Relaxed structures from a DFT study of interstitial C at the extrinsic stacking fault on (111) in Cu (Fm-3m)

They can include metastable forms and reference structures, such as a clean host or a free molecule. Learned potentials proposed many of the starting structures, and made any amorphous part.

A guest at one site (CCu156), relaxed in r2SCAN:
157
Lattice="7.5852 -4.3793 0 0 8.7586 0 0 0 26.8477" pbc="T T T"
Cu 5.055 -2.919 2.046
Cu 1.265 -0.731 2.043
Cu 3.793 -0.731 2.047
Cu 6.322 -0.73 2.047
Cu 0 1.46 2.043
Cu 2.531 1.461 2.046
Cu 5.057 1.46 2.047
Cu 1.264 3.649 2.047
Cu 3.793 3.648 2.047
Cu 6.321 3.649 2.043
Cu 0 5.836 2.046
Cu 2.529 5.839 2.047
Cu 6.32 -3.649 4.096
Cu 2.527 -1.459 4.104
Cu 5.056 -1.459 4.107
Cu 1.266 0.73 4.096
Cu 3.795 0.73 4.107
Cu 6.321 0.727 4.107
Cu 0 2.917 4.104
Cu 2.53 2.92 4.107
Cu 5.059 2.92 4.104
Cu 1.265 5.107 4.107
Cu 3.791 5.109 4.107
Cu 0 7.297 4.096
Cu 0 -0.001 6.146
Cu 3.784 -2.185 6.166
Cu 6.317 -2.192 6.158
Cu 2.529 0.005 6.158
Cu 5.057 -0.001 6.176
Cu 1.269 2.187 6.158
Cu 3.802 2.194 6.166
Cu 6.326 2.186 6.158
Cu 0 4.369 6.166
Cu 2.529 4.379 6.176
Cu 5.057 4.384 6.158
Cu 1.26 6.565 6.158
Cu 5.033 -2.906 8.214
Cu 1.27 -0.734 8.197
Cu 3.783 -0.719 8.232
Cu 6.316 -0.745 8.232
Cu 0 1.465 8.197
Cu 2.553 1.473 8.214
Cu 5.072 1.462 8.232
Cu 1.27 3.634 8.232
Cu 6.316 3.646 8.197
Cu 3.803 3.661 8.232
Cu 0 5.81 8.214
Cu 2.514 5.841 8.232
Cu 6.248 -3.607 10.228
Cu 1.338 0.772 10.228
Cu 0 7.213 10.228
Cu 2.548 -1.472 10.307
Cu 5.044 -1.447 10.309
Cu 3.812 0.734 10.309
Cu 6.316 0.711 10.309
Cu 0 2.941 10.307
Cu 2.542 2.933 10.309
Cu 5.038 2.908 10.307
Cu 1.27 5.09 10.309
Cu 3.774 5.113 10.309
C 0 -0.001 11.348
Cu 5.039 -2.909 12.399
Cu 3.81 -0.732 12.401
Cu 6.314 -0.714 12.401
Cu 5.047 1.445 12.401
Cu 2.547 1.47 12.399
Cu 3.776 3.647 12.401
Cu 1.272 3.665 12.401
Cu 0 5.817 12.399
Cu 2.539 5.824 12.401
Cu 1.338 -0.773 12.463
Cu 0 1.544 12.463
Cu 6.248 3.607 12.463
Cu 3.788 -2.187 14.47
Cu 6.309 -2.179 14.491
Cu 0 -0.001 14.51
Cu 2.545 0.005 14.491
Cu 5.057 -0.001 14.48
Cu 1.277 2.2 14.491
Cu 3.798 2.192 14.47
Cu 6.318 2.173 14.491
Cu 0 4.373 14.47
Cu 2.529 4.379 14.48
Cu 5.041 4.384 14.491
Cu 1.268 6.552 14.491
Cu 5.055 -2.919 16.546
Cu 1.268 -0.732 16.547
Cu 3.798 -0.734 16.55
Cu 6.322 -0.724 16.55
Cu 0 1.463 16.547
Cu 2.531 1.46 16.546
Cu 5.051 1.457 16.55
Cu 3.788 3.645 16.55
Cu 6.318 3.647 16.547
Cu 1.264 3.655 16.55
Cu 0 5.836 16.546
Cu 2.535 5.836 16.55
Cu 6.321 -3.65 18.602
Cu 2.529 -1.46 18.604
Cu 5.061 -1.46 18.607
Cu 1.265 0.729 18.602
Cu 3.791 0.726 18.607
Cu 6.32 0.732 18.607
Cu 0 2.919 18.604
Cu 2.525 2.919 18.607
Cu 5.057 2.919 18.604
Cu 1.266 5.112 18.607
Cu 3.795 5.106 18.607
Cu 0 7.298 18.602
Cu 3.793 -2.19 20.66
Cu 6.322 -2.191 20.664
Cu 0 -0.001 20.66
Cu 2.528 -0.001 20.664
Cu 5.057 -0.001 20.664
Cu 1.264 2.188 20.664
Cu 3.793 2.189 20.66
Cu 6.322 2.19 20.664
Cu 0 4.379 20.66
Cu 2.529 4.379 20.664
Cu 5.058 4.379 20.664
Cu 1.264 6.569 20.664
Cu 5.056 -2.919 22.721
Cu 1.264 -0.73 22.721
Cu 3.792 -0.731 22.72
Cu 6.322 -0.731 22.72
Cu 0 1.458 22.721
Cu 2.53 1.46 22.721
Cu 5.057 1.46 22.72
Cu 1.264 3.649 22.72
Cu 3.793 3.648 22.72
Cu 6.322 3.649 22.721
Cu 0 5.837 22.721
Cu 2.529 5.839 22.72
Cu 6.321 -3.649 24.779
Cu 2.528 -1.46 24.778
Cu 5.057 -1.459 24.778
Cu 1.265 0.73 24.779
Cu 3.794 0.729 24.778
Cu 6.321 0.729 24.778
Cu 0 2.918 24.778
Cu 2.529 2.92 24.778
Cu 5.058 2.919 24.778
Cu 1.265 5.108 24.778
Cu 3.792 5.108 24.778
Cu 0 7.297 24.779
Cu 3.792 -2.19 26.833
Cu 6.32 -2.189 26.836
Cu 0 -0.001 26.834
Cu 2.53 0 26.836
Cu 5.057 -0.001 26.838
Cu 1.266 2.19 26.836
Cu 3.794 2.189 26.833
Cu 6.321 2.188 26.836
Cu 0 4.378 26.833
Cu 2.529 4.379 26.838
Cu 5.056 4.379 26.836
Cu 1.265 6.567 26.836

A guest at one site (CCu156), relaxed in r2SCAN:
157
Lattice="7.5852 -4.3793 0 0 8.7586 0 0 0 26.8477" pbc="T T T"
Cu 3.791 -0.728 2.04
Cu 6.319 -0.734 2.04
Cu 0 1.458 2.037
Cu 2.53 1.459 2.042
Cu 5.061 1.459 2.04
Cu 1.266 3.645 2.04
Cu 6.322 3.649 2.037
Cu 3.795 3.651 2.04
Cu 0 5.836 2.042
Cu 2.525 5.838 2.04
Cu 5.056 5.839 2.042
Cu 1.264 8.028 2.037
Cu 5.049 -1.459 4.101
Cu 1.267 0.73 4.092
Cu 3.799 0.735 4.101
Cu 6.323 0.72 4.101
Cu 0 2.915 4.096
Cu 2.537 2.921 4.101
Cu 5.06 2.92 4.096
Cu 1.262 5.1 4.101
Cu 3.787 5.114 4.101
Cu 6.319 5.109 4.092
Cu 0 7.295 4.092
Cu 2.526 7.299 4.096
Cu 6.308 -2.181 6.149
Cu 2.544 0.006 6.149
Cu 1.278 2.198 6.149
Cu 6.32 2.172 6.149
Cu 5.042 4.385 6.149
Cu 1.266 6.551 6.149
Cu 0 8.757 6.129
Cu 5.057 -0.001 6.164
Cu 3.801 2.193 6.172
Cu 0 4.368 6.172
Cu 2.529 4.378 6.164
Cu 3.784 6.573 6.172
Cu 3.81 -0.733 8.238
Cu 6.314 -0.715 8.238
Cu 5.047 1.444 8.238
Cu 0 1.544 8.174
Cu 2.548 1.47 8.237
Cu 3.775 3.647 8.238
Cu 6.248 3.606 8.174
Cu 1.272 3.664 8.238
Cu 0 5.815 8.237
Cu 2.539 5.824 8.238
Cu 5.037 5.849 8.237
Cu 1.338 7.985 8.174
C 0 8.757 9.29
Cu 5.043 -1.447 10.33
Cu 3.812 0.734 10.33
Cu 6.316 0.71 10.33
Cu 0 2.94 10.333
Cu 2.542 2.932 10.33
Cu 5.038 2.907 10.333
Cu 1.269 5.089 10.33
Cu 3.774 5.113 10.33
Cu 2.547 7.287 10.333
Cu 1.338 0.771 10.409
Cu 6.247 5.151 10.409
Cu 0 7.212 10.409
Cu 3.784 -0.719 12.405
Cu 6.316 -0.745 12.405
Cu 0 1.465 12.438
Cu 2.552 1.472 12.423
Cu 5.072 1.461 12.405
Cu 1.27 3.634 12.405
Cu 6.315 3.645 12.438
Cu 3.802 3.66 12.405
Cu 0 5.811 12.423
Cu 2.514 5.84 12.405
Cu 5.033 5.852 12.423
Cu 1.27 8.024 12.438
Cu 6.317 -2.193 14.483
Cu 2.529 0.004 14.483
Cu 5.057 -0.001 14.467
Cu 1.269 2.187 14.483
Cu 3.801 2.193 14.476
Cu 6.325 2.185 14.483
Cu 0 4.368 14.476
Cu 2.529 4.378 14.467
Cu 5.056 4.383 14.483
Cu 1.261 6.565 14.483
Cu 3.784 6.573 14.476
Cu 0 8.757 14.491
Cu 3.793 -0.729 16.542
Cu 6.319 -0.732 16.542
Cu 0 1.461 16.543
Cu 2.531 1.46 16.541
Cu 5.059 1.457 16.542
Cu 1.266 3.647 16.542
Cu 6.319 3.647 16.543
Cu 3.793 3.65 16.542
Cu 0 5.836 16.541
Cu 2.527 5.837 16.542
Cu 5.055 5.839 16.541
Cu 1.266 8.027 16.543
Cu 5.055 -1.461 18.599
Cu 1.265 0.729 18.597
Cu 3.793 0.73 18.599
Cu 6.322 0.727 18.599
Cu 0 2.918 18.599
Cu 2.53 2.918 18.599
Cu 5.057 2.919 18.599
Cu 1.263 5.107 18.599
Cu 3.792 5.11 18.599
Cu 6.32 5.108 18.597
Cu 0 7.297 18.597
Cu 2.528 7.298 18.599
Cu 6.32 -2.191 20.655
Cu 2.529 0 20.655
Cu 5.057 -0.001 20.656
Cu 1.265 2.189 20.655
Cu 3.793 2.189 20.66
Cu 6.322 2.188 20.655
Cu 0 4.377 20.66
Cu 2.529 4.378 20.656
Cu 5.056 4.379 20.655
Cu 1.264 6.567 20.655
Cu 3.792 6.568 20.66
Cu 0 8.757 20.653
Cu 3.792 -0.729 22.714
Cu 6.32 -0.732 22.714
Cu 0 1.459 22.712
Cu 2.528 1.459 22.714
Cu 5.059 1.458 22.714
Cu 1.266 3.647 22.714
Cu 3.793 3.65 22.714
Cu 6.321 3.648 22.712
Cu 0 5.838 22.714
Cu 2.527 5.837 22.714
Cu 5.057 5.838 22.714
Cu 1.265 8.027 22.712
Cu 5.056 -1.461 24.772
Cu 1.264 0.728 24.771
Cu 3.793 0.73 24.772
Cu 6.322 0.728 24.772
Cu 0 2.919 24.772
Cu 2.53 2.918 24.772
Cu 5.057 2.918 24.772
Cu 1.264 5.107 24.772
Cu 3.793 5.109 24.772
Cu 6.322 5.108 24.771
Cu 0 7.298 24.771
Cu 2.529 7.297 24.772
Cu 6.321 -2.191 26.828
Cu 2.529 0 26.828
Cu 5.057 -0.001 26.829
Cu 1.265 2.188 26.828
Cu 3.793 2.189 26.833
Cu 6.322 2.188 26.828
Cu 0 4.377 26.833
Cu 2.529 4.378 26.829
Cu 5.057 4.379 26.828
Cu 1.264 6.567 26.828
Cu 3.792 6.568 26.833
Cu 0 8.757 26.829

A guest at one site (CCu156), relaxed in r2SCAN:
157
Lattice="7.5852 -4.3793 0 0 8.7586 0 0 0 26.8477" pbc="T T T"
Cu 6.303 -2.188 0.007
Cu 5.077 -0.012 0.01
Cu 7.575 0.014 0.007
Cu 6.339 2.192 0.007
Cu 2.528 4.403 0.01
Cu 5.067 4.394 0.007
Cu 7.565 4.368 0.01
Cu 1.257 6.553 0.007
Cu 3.8 6.553 0.007
Cu 2.528 -0.087 0.077
Cu 1.189 2.233 0.077
Cu 3.868 2.233 0.077
Cu 5.057 -2.92 2.083
Cu 7.57 -2.927 2.1
Cu 3.807 -0.74 2.1
Cu 6.33 -0.735 2.076
Cu 2.528 1.46 2.12
Cu 5.072 1.452 2.1
Cu 6.312 3.644 2.076
Cu 1.263 3.667 2.1
Cu 3.794 3.667 2.1
Cu 0 5.839 2.083
Cu 2.528 5.849 2.076
Cu 1.25 8.019 2.1
Cu 5.066 -1.462 4.147
Cu 6.328 0.724 4.147
Cu 7.576 2.917 4.147
Cu 1.266 5.118 4.147
Cu 3.791 5.118 4.147
Cu 6.314 5.103 4.147
Cu 2.528 -1.456 4.151
Cu 1.261 0.728 4.156
Cu 3.795 0.728 4.156
Cu 0.004 2.918 4.151
Cu 2.528 2.923 4.156
Cu 5.053 2.918 4.151
Cu 3.794 -2.186 6.207
Cu 6.323 -2.193 6.207
Cu 2.528 0.001 6.211
Cu 5.058 -0.001 6.206
Cu 1.265 2.189 6.211
Cu 3.792 2.189 6.211
Cu 6.319 2.186 6.207
Cu 0.004 4.379 6.207
Cu 2.528 4.381 6.206
Cu 5.053 4.379 6.207
Cu 7.584 4.378 6.206
Cu 1.262 6.572 6.207
Cu 5.057 -2.92 8.265
Cu 1.264 -0.729 8.266
Cu 3.793 -0.729 8.266
Cu 6.322 -0.73 8.26
Cu 0 1.459 8.266
Cu 2.528 1.46 8.265
Cu 5.057 1.459 8.266
Cu 1.265 3.65 8.266
Cu 3.792 3.65 8.266
Cu 6.32 3.649 8.26
Cu 0 5.839 8.265
Cu 2.528 5.84 8.26
Cu 2.528 -1.46 10.326
Cu 5.058 -1.46 10.326
Cu 1.264 0.73 10.327
Cu 3.793 0.73 10.327
Cu 6.321 0.729 10.326
Cu 0 2.92 10.326
Cu 2.528 2.919 10.327
Cu 5.057 2.92 10.326
Cu 7.584 2.92 10.326
Cu 1.265 5.11 10.326
Cu 3.792 5.11 10.326
Cu 6.321 5.108 10.326
Cu 5.057 -2.92 12.387
Cu 1.264 -0.73 12.387
Cu 3.793 -0.73 12.387
Cu 6.321 -0.73 12.387
Cu 0 1.46 12.387
Cu 2.528 1.46 12.387
Cu 5.057 1.46 12.387
Cu 1.264 3.65 12.387
Cu 3.793 3.65 12.387
Cu 6.321 3.649 12.387
Cu 0 5.839 12.387
Cu 2.528 5.839 12.387
Cu 6.321 -2.189 14.448
Cu 0 0 14.448
Cu 2.528 0 14.446
Cu 5.057 0 14.448
Cu 7.584 0 14.448
Cu 1.264 2.19 14.446
Cu 3.793 2.19 14.446
Cu 6.321 2.191 14.448
Cu 2.528 4.379 14.448
Cu 5.058 4.379 14.448
Cu 1.265 6.568 14.448
Cu 3.792 6.568 14.448
Cu 5.057 -2.92 16.509
Cu 1.265 -0.73 16.508
Cu 3.792 -0.73 16.508
Cu 6.32 -0.729 16.513
Cu 0 1.461 16.508
Cu 2.528 1.46 16.508
Cu 5.057 1.461 16.508
Cu 1.264 3.649 16.508
Cu 3.793 3.649 16.508
Cu 6.322 3.65 16.513
Cu 0 5.839 16.509
Cu 2.528 5.838 16.513
Cu 6.323 -3.646 18.567
Cu 5.053 -1.46 18.567
Cu 7.584 -1.459 18.568
Cu 1.265 0.73 18.562
Cu 3.792 0.73 18.562
Cu 6.319 0.733 18.567
Cu 2.528 2.919 18.562
Cu 5.058 2.92 18.568
Cu 1.262 5.106 18.567
Cu 3.794 5.106 18.567
Cu 0.004 7.299 18.567
Cu 2.528 7.297 18.568
Cu 6.314 -2.183 20.627
Cu 0.004 0.002 20.622
Cu 2.528 -0.003 20.618
Cu 5.053 0.002 20.622
Cu 7.576 0.003 20.627
Cu 1.261 2.191 20.618
Cu 3.795 2.191 20.618
Cu 6.328 2.196 20.627
Cu 2.528 4.375 20.622
Cu 5.066 4.382 20.627
Cu 1.266 6.56 20.627
Cu 3.791 6.56 20.627
Cu 5.057 -2.92 22.69
Cu 7.57 -2.912 22.674
Cu 3.794 -0.747 22.674
Cu 6.312 -0.725 22.698
Cu 2.528 1.46 22.653
Cu 5.072 1.467 22.674
Cu 1.25 3.659 22.674
Cu 3.807 3.659 22.674
Cu 6.33 3.655 22.698
Cu 0 5.839 22.69
Cu 2.528 5.829 22.698
Cu 1.263 8.012 22.674
Cu 1.189 0.687 24.697
Cu 3.868 0.687 24.697
Cu 2.528 3.006 24.697
Cu 5.067 -1.474 24.766
Cu 7.565 -1.448 24.763
Cu 6.339 0.728 24.766
Cu 5.077 2.931 24.763
Cu 7.575 2.905 24.766
Cu 1.257 5.126 24.766
Cu 3.8 5.126 24.766
Cu 6.303 5.107 24.766
Cu 2.528 7.276 24.763
C 2.528 1.46 25.811
